Relaxed structures: P42/mbc PdSe(001) on Fd-3m Si(100)

1 cell of PdSe(001) on 10 of Si(100), with [010] along [01-2]; the film is strained by +4.2% and +4.2% in the plane and −5.1% along its normal. The learned potential PET-MAD placed the film on the substrate, for up to three pairs of terminations. DFT then relaxed up to 6 Å on each side of the interface, with the rest of the substrate held and the rest of the film rigid, and the same atoms of each slab alone.

The interface (20 H, 84 Pd, 84 Se and 170 Si atoms), relaxed in r2SCAN+rVV10:
358
Lattice="3.8403 11.5209 0 -11.5209 3.8403 0 0 0 60.48" pbc="T T F"
H -1.918 1.66 7.388
H -9.598 5.5 7.388
H -5.758 5.5 7.388
H -1.918 5.5 7.388
H -9.598 9.34 7.388
H -5.758 9.34 7.388
H -1.917 9.34 7.388
H 1.923 9.34 7.388
H -5.758 13.18 7.388
H -1.918 13.18 7.388
H -9.606 3.691 8.537
H -5.766 3.691 8.537
H -1.926 3.691 8.537
H -9.606 7.531 8.537
H -5.766 7.531 8.537
H -1.926 7.531 8.537
H 1.915 7.531 8.537
H -5.766 11.371 8.537
H -1.926 11.371 8.537
H 1.915 11.371 8.537
Si -5.761 2.223 8.761
Si -1.921 2.223 8.761
Si -9.601 6.063 8.761
Si -5.761 6.063 8.761
Si -1.921 6.063 8.761
Si 1.92 6.063 8.761
Si -5.761 9.904 8.761
Si -1.921 9.904 8.761
Si 1.92 9.904 8.761
Si -5.761 13.744 8.761
Si -3.842 1.896 10.052
Si -0.001 1.895 10.052
Si -7.682 5.736 10.052
Si -3.842 5.736 10.052
Si -0.001 5.736 10.052
Si -7.682 9.576 10.052
Si -3.842 9.576 10.052
Si -0.001 9.576 10.052
Si -7.682 13.416 10.052
Si -3.842 13.416 10.052
Si -7.68 3.818 11.409
Si -3.84 3.818 11.409
Si 0 3.818 11.409
Si -7.68 7.658 11.409
Si -3.84 7.658 11.409
Si 0 7.658 11.409
Si -7.68 11.499 11.409
Si -3.84 11.498 11.409
Si 0 11.498 11.409
Si -7.68 15.339 11.409
Si -9.601 3.842 12.765
Si -5.761 3.842 12.765
Si -1.921 3.842 12.765
Si -9.601 7.683 12.765
Si -5.761 7.683 12.765
Si -1.921 7.683 12.765
Si 1.92 7.683 12.765
Si -5.761 11.523 12.765
Si -1.921 11.523 12.765
Si 1.92 11.523 12.765
Si -5.76 1.92 14.12
Si -1.92 1.92 14.12
Si -9.601 5.76 14.12
Si -5.76 5.76 14.12
Si -1.92 5.76 14.12
Si 1.92 5.76 14.12
Si -5.76 9.601 14.12
Si -1.92 9.601 14.12
Si 1.92 9.601 14.12
Si -5.76 13.441 14.12
Si -3.84 1.92 15.477
Si 0 1.92 15.477
Si -7.681 5.76 15.477
Si -3.84 5.76 15.477
Si 0 5.76 15.477
Si -7.681 9.601 15.477
Si -3.84 9.601 15.477
Si 0 9.601 15.477
Si -7.681 13.441 15.477
Si -3.84 13.441 15.477
Si 0 0 16.835
Si -7.681 3.84 16.835
Si -3.84 3.84 16.835
Si 0 3.84 16.835
Si -7.681 7.681 16.835
Si -3.84 7.681 16.835
Si 0 7.681 16.835
Si -7.681 11.521 16.835
Si -3.84 11.521 16.835
Si 0 11.521 16.835
Si -9.601 3.84 18.193
Si -5.76 3.84 18.193
Si -1.92 3.84 18.193
Si -9.601 7.681 18.193
Si -5.76 7.681 18.193
Si -1.92 7.681 18.193
Si 1.92 7.681 18.193
Si -5.76 11.521 18.193
Si -1.92 11.521 18.193
Si 1.92 11.521 18.193
Si -5.76 1.92 19.55
Si -1.92 1.92 19.55
Si -9.601 5.76 19.55
Si -5.76 5.76 19.55
Si -1.92 5.76 19.55
Si 1.92 5.76 19.55
Si -5.76 9.601 19.55
Si -1.92 9.601 19.55
Si 1.92 9.601 19.55
Si -5.76 13.441 19.55
Si -3.84 1.92 20.908
Si 0 1.92 20.908
Si -7.681 5.76 20.908
Si -3.84 5.76 20.908
Si 0 5.76 20.908
Si -7.681 9.601 20.908
Si -3.84 9.601 20.908
Si 0 9.601 20.908
Si -7.681 13.441 20.908
Si -3.84 13.441 20.908
Si 0 0 22.266
Si -7.681 3.84 22.266
Si -3.84 3.84 22.266
Si 0 3.84 22.266
Si -7.681 7.681 22.266
Si -3.84 7.681 22.266
Si 0 7.681 22.266
Si -7.681 11.521 22.266
Si -3.84 11.521 22.266
Si 0 11.521 22.266
Si -9.601 3.84 23.624
Si -5.76 3.84 23.624
Si -1.92 3.84 23.624
Si -9.601 7.681 23.624
Si -5.76 7.681 23.624
Si -1.92 7.681 23.624
Si 1.92 7.681 23.624
Si -5.76 11.521 23.624
Si -1.92 11.521 23.624
Si 1.92 11.521 23.624
Si -5.76 1.92 24.982
Si -1.92 1.92 24.982
Si -9.601 5.76 24.982
Si -5.76 5.76 24.982
Si -1.92 5.76 24.982
Si 1.92 5.76 24.982
Si -5.76 9.601 24.982
Si -1.92 9.601 24.982
Si 1.92 9.601 24.982
Si -5.76 13.441 24.982
Si 0.001 1.981 26.333
Si -3.85 5.709 26.316
Si -7.683 9.568 26.338
Si -3.829 9.627 26.327
Si -7.682 13.457 26.314
Si -3.836 13.473 26.31
Si -3.851 1.883 26.353
Si -7.689 5.769 26.361
Si 0.01 5.799 26.392
Si 0.008 9.552 26.37
Si -0.053 0.048 27.627
Si -3.775 7.656 27.59
Si -7.653 11.508 27.621
Si -7.721 3.829 27.719
Si -3.942 3.801 27.714
Si -7.756 7.676 27.747
Si 0.027 11.466 27.714
Si -3.808 11.579 27.672
Si -0.014 3.878 27.759
Si 0.025 7.687 27.849
Si -9.698 3.835 28.994
Si -2.008 3.855 29.016
Si -5.636 7.776 28.995
Si -1.897 11.498 29.033
Si -5.738 11.563 28.97
Si -5.857 3.744 29.148
Si -1.981 7.635 29.141
Si 2.063 7.738 29.105
Si 1.949 11.543 29.1
Si -9.731 7.847 29.285
Pd -7.73 6.772 29.975
Si -5.191 9.704 30.21
Si -6.383 13.428 30.177
Si -2.627 5.693 30.318
Si -2.629 9.529 30.337
Si 2.754 9.665 30.259
Si -2.058 1.97 30.376
Si -4.989 6.118 30.537
Si -1.762 13.354 30.543
Si -9.715 5.559 30.562
Si -9.166 9.796 30.577
Pd -6.673 4.646 31.12
Pd -1.02 11.123 31.218
Pd -7.126 8.96 31.507
Se -0.251 2.027 31.902
Pd -3.701 2.525 31.876
Se -3.49 12.559 32.114
Se -8.867 4.229 32.349
Se 0.929 6.714 32.281
Pd -4.018 9.717 32.297
Pd 0.259 4.386 32.541
Se -2.129 5.003 32.479
Pd -5.894 13.307 32.459
Se -5.172 7.312 32.577
Se -1.551 8.846 32.556
Se 3.098 9.713 32.625
Se -8.875 7.622 32.79
Se -6.214 10.768 32.916
Se 0.596 11.855 32.98
Se -5.447 3.747 33.07
Pd -0.837 0.346 33.941
Pd -2.363 6.92 34.064
Pd 1.828 8.207 34.141
Pd -2.852 13.613 34.242
Pd -8.941 5.737 34.306
Pd -7.919 9.408 34.258
Pd -0.982 10.534 34.321
Pd -5.485 5.698 34.456
Se -0.911 2.225 35.715
Se -2.296 8.876 35.682
Se 2.721 10.034 35.689
Se -9.097 7.727 35.77
Se -4.06 12.173 35.827
Se -5.705 3.679 35.921
Pd 0.036 4.589 35.883
Se -2.389 5.209 35.869
Pd -6.364 13.17 35.877
Pd -3.314 2.87 35.984
Se -9.425 4.028 36.044
Se 0.793 6.974 36.034
Pd -4.638 9.751 35.952
Se -6.928 10.764 35.998
Se -5.479 7.442 36.133
Se -0.347 12.042 36.124
Pd -7.467 3.945 37.58
Pd -11.11 5.03 37.583
Pd -3.839 6.306 37.583
Pd -7.481 7.402 37.58
Pd -0.824 8.127 37.581
Pd -8.775 10.663 37.582
Pd 1.24 10.897 37.581
Pd -2.329 12.205 37.58
Se -9.43 3.995 39.101
Se 0.782 6.993 39.102
Se -5.517 7.343 39.099
Se -0.369 12.028 39.101
Se -0.996 2.306 39.245
Pd -3.426 2.9 39.246
Pd 0.001 4.601 39.244
Se -2.432 5.195 39.245
Pd -4.701 9.717 39.25
Se -6.998 10.712 39.25
Se -4.109 12.147 39.252
Pd -6.405 13.142 39.251
Se -5.802 3.713 39.394
Se -9.147 7.628 39.396
Se -2.309 8.934 39.393
Se 2.722 10.088 39.392
Pd -0.944 0.527 40.914
Pd -9.201 5.664 40.915
Pd -5.748 5.678 40.914
Pd -2.484 6.973 40.915
Pd 1.588 8.48 40.912
Pd -8.114 9.307 40.912
Pd -1.178 10.543 40.912
Pd -2.999 13.557 40.913
Se -5.802 3.713 42.432
Se -9.146 7.63 42.433
Se -2.308 8.936 42.435
Se 2.721 10.087 42.434
Se -0.994 2.306 42.584
Pd -3.426 2.9 42.583
Pd 0 4.604 42.585
Se -2.433 5.195 42.585
Pd -4.701 9.719 42.581
Se -6.999 10.712 42.577
Se -4.11 12.15 42.579
Pd -6.405 13.144 42.578
Se -9.432 3.997 42.729
Se 0.784 6.995 42.726
Se -5.515 7.343 42.729
Se -0.37 12.027 42.725
Pd -7.467 3.945 44.246
Pd -11.11 5.03 44.248
Pd -3.839 6.306 44.248
Pd -7.481 7.402 44.245
Pd -0.824 8.127 44.246
Pd -8.775 10.663 44.247
Pd 1.24 10.897 44.246
Pd -2.329 12.205 44.245
Se -9.43 3.995 45.766
Se 0.782 6.993 45.768
Se -5.517 7.343 45.764
Se -0.369 12.028 45.766
Se -0.996 2.306 45.91
Pd -3.426 2.9 45.911
Pd 0.001 4.601 45.91
Se -2.432 5.195 45.91
Pd -4.701 9.717 45.915
Se -6.998 10.712 45.916
Se -4.109 12.147 45.917
Pd -6.405 13.142 45.916
Se -5.802 3.713 46.06
Se -9.147 7.628 46.061
Se -2.309 8.934 46.058
Se 2.722 10.088 46.057
Pd -0.944 0.527 47.579
Pd -9.201 5.664 47.58
Pd -5.748 5.678 47.579
Pd -2.484 6.973 47.58
Pd 1.588 8.48 47.577
Pd -8.114 9.307 47.577
Pd -1.178 10.543 47.577
Pd -2.999 13.557 47.578
Se -6.828 10.837 48.979
Se -5.81 3.729 49.058
Se -9.178 7.633 49.095
Se -2.283 8.906 49.067
Pd -4.628 9.757 49.141
Se 2.783 10.077 49.096
Pd -3.455 2.959 49.196
Pd -6.319 13.249 49.223
Se -1.026 2.306 49.271
Pd -0.019 4.617 49.253
Se -2.458 5.246 49.302
Se -0.369 12.08 49.319
Se -4.01 12.18 49.285
Se 0.804 6.954 49.409
Se -5.505 7.392 49.355
Se -9.442 4.103 49.487
Pd -8.487 10.46 50.616
Pd 1.571 11.511 50.79
Pd -7.372 4.197 50.891
Pd -7.462 7.718 50.869
Pd -1.029 7.878 50.923
Pd -3.827 6.499 51.009
Pd -2.22 12.191 50.964
Pd 0.466 1.475 51.086
Pd 2.445 8.954 51.879
Pd -4.556 10.105 52.088
Pd -0.266 10.135 52.211
Pd -3.266 3.465 52.258
Pd 0.105 5.172 52.305
Se -6.854 11.152 52.32
Pd -6.216 13.626 52.253
Se -5.487 4.716 52.381
Se -5.486 7.862 52.378
Se -9.18 4.423 52.549
Se -0.139 12.569 52.521
Se -2.407 9.095 52.616
Se 3.206 11.103 52.615
Se -0.831 2.945 52.675
Se -9.147 7.977 52.657
Se -3.998 12.511 52.731
Se -2.291 5.668 52.777
Se 0.542 7.784 52.917
Pd -5.916 2.469 52.986
Pd -8.998 10.27 53.225

The strained slab of P42/mbc PdSe(001) alone (84 Pd and 84 Se atoms), relaxed in r2SCAN+rVV10:
168
Lattice="3.8403 11.5209 0 -11.5209 3.8403 0 0 0 34.56" pbc="T T F"
Pd -6.007 2.006 6.697
Se -5.314 4.304 6.711
Se -9.662 6.861 6.718
Pd -8.962 9.155 6.704
Se -1.104 2.196 7.01
Se -9.558 3.736 7.042
Se -2.346 5.133 7.006
Se -5.399 7.426 7.026
Se 0.749 6.862 7.083
Se -0.351 11.987 7.078
Pd -3.445 2.812 7.349
Se -2.308 8.911 7.329
Se 2.714 9.937 7.324
Se -6.967 10.593 7.294
Se -4.149 12.087 7.313
Pd -0.006 4.519 7.357
Pd -4.656 9.67 7.453
Pd -6.46 13.011 7.463
Pd -7.407 4.188 7.908
Pd -7.552 6.957 7.88
Pd -0.969 0.468 8.768
Pd -9.643 5.465 8.833
Pd -5.306 5.701 8.821
Pd -2.452 6.857 8.769
Pd 1.614 8.325 8.893
Pd -1.198 10.523 8.893
Pd -8.002 9.396 9.085
Pd -3.067 13.256 9.095
Se -5.775 3.616 10.35
Se -9.149 7.546 10.355
Se -2.273 8.806 10.362
Se 2.706 10.037 10.357
Se -0.958 2.202 10.524
Pd -3.402 2.807 10.531
Pd 0 4.518 10.535
Se -2.444 5.12 10.523
Pd -4.647 9.61 10.596
Pd -6.443 13.072 10.591
Se 0.786 6.889 10.727
Se -6.906 10.656 10.732
Se -4.188 12.024 10.744
Se -0.346 11.954 10.723
Se -9.463 3.9 10.754
Se -5.46 7.257 10.752
Pd -7.453 3.856 12.256
Pd -11.097 4.941 12.259
Pd -3.826 6.217 12.258
Pd -7.467 7.313 12.256
Pd -0.811 8.038 12.257
Pd -8.762 10.574 12.258
Pd 1.254 10.808 12.257
Pd -2.316 12.116 12.256
Se -9.417 3.906 13.777
Se 0.795 6.904 13.778
Se -5.504 7.254 13.775
Se -0.356 11.939 13.777
Se -0.983 2.217 13.921
Pd -3.413 2.811 13.922
Pd 0.014 4.512 13.92
Se -2.418 5.106 13.921
Pd -4.688 9.628 13.926
Se -6.984 10.623 13.926
Se -4.096 12.058 13.928
Pd -6.391 13.053 13.927
Se -5.789 3.625 14.07
Se -9.134 7.54 14.072
Se -2.296 8.845 14.069
Se 2.735 9.999 14.068
Pd -0.931 0.438 15.59
Pd -9.188 5.575 15.591
Pd -5.735 5.589 15.59
Pd -2.47 6.885 15.591
Pd 1.601 8.391 15.588
Pd -8.101 9.218 15.588
Pd -1.165 10.455 15.588
Pd -2.986 13.468 15.589
Se -5.789 3.625 17.108
Se -9.133 7.541 17.109
Se -2.294 8.847 17.111
Se 2.734 9.999 17.11
Se -0.98 2.218 17.26
Pd -3.412 2.812 17.259
Pd 0.014 4.515 17.261
Se -2.419 5.107 17.261
Pd -4.688 9.63 17.257
Se -6.986 10.623 17.253
Se -4.097 12.062 17.255
Pd -6.392 13.055 17.254
Se -9.419 3.908 17.405
Se 0.797 6.906 17.402
Se -5.502 7.255 17.404
Se -0.357 11.938 17.401
Pd -7.453 3.856 18.921
Pd -11.097 4.941 18.924
Pd -3.826 6.217 18.924
Pd -7.467 7.313 18.921
Pd -0.811 8.038 18.922
Pd -8.762 10.574 18.923
Pd 1.254 10.808 18.922
Pd -2.316 12.116 18.921
Se -9.417 3.906 20.442
Se 0.795 6.904 20.444
Se -5.504 7.254 20.441
Se -0.356 11.939 20.442
Se -0.983 2.217 20.586
Pd -3.413 2.811 20.587
Pd 0.014 4.512 20.585
Se -2.418 5.106 20.586
Pd -4.688 9.628 20.591
Se -6.984 10.623 20.592
Se -4.096 12.058 20.593
Pd -6.391 13.053 20.592
Se -5.789 3.625 20.736
Se -9.134 7.54 20.737
Se -2.296 8.845 20.734
Se 2.735 9.999 20.733
Pd -0.931 0.438 22.255
Pd -9.188 5.575 22.256
Pd -5.735 5.589 22.255
Pd -2.47 6.885 22.256
Pd 1.601 8.391 22.253
Pd -8.101 9.218 22.253
Pd -1.165 10.455 22.253
Pd -2.986 13.468 22.254
Se -5.796 3.641 23.734
Se -2.27 8.817 23.742
Se -6.814 10.748 23.655
Se -9.165 7.544 23.771
Pd -4.614 9.668 23.817
Se 2.797 9.989 23.772
Se -1.012 2.218 23.947
Pd -3.442 2.87 23.872
Pd -0.005 4.528 23.929
Pd -6.305 13.161 23.899
Se -2.445 5.157 23.979
Se -5.491 7.303 24.031
Se -0.355 11.991 23.995
Se -3.996 12.091 23.961
Se 0.818 6.865 24.084
Se -9.429 4.014 24.163
Pd -8.474 10.371 25.292
Pd -7.449 7.629 25.545
Pd 1.585 11.422 25.466
Pd -7.358 4.108 25.567
Pd -1.015 7.789 25.599
Pd -2.207 12.102 25.64
Pd -3.813 6.41 25.685
Pd -11.042 5.227 25.762
Pd 2.458 8.865 26.555
Pd -4.543 10.016 26.764
Pd -3.252 3.376 26.933
Pd -0.253 10.046 26.887
Pd -6.203 13.537 26.929
Pd 0.118 5.083 26.981
Se -6.84 11.063 26.996
Se -5.474 4.627 27.057
Se -5.473 7.773 27.054
Se -9.166 4.334 27.225
Se -0.126 12.48 27.197
Se -9.134 7.888 27.333
Se -2.393 9.006 27.292
Se 3.219 11.014 27.291
Se -0.818 2.856 27.352
Se -3.984 12.422 27.407
Se -2.277 5.58 27.453
Se 0.555 7.695 27.593
Pd -5.903 2.38 27.662
Pd -8.985 10.181 27.901
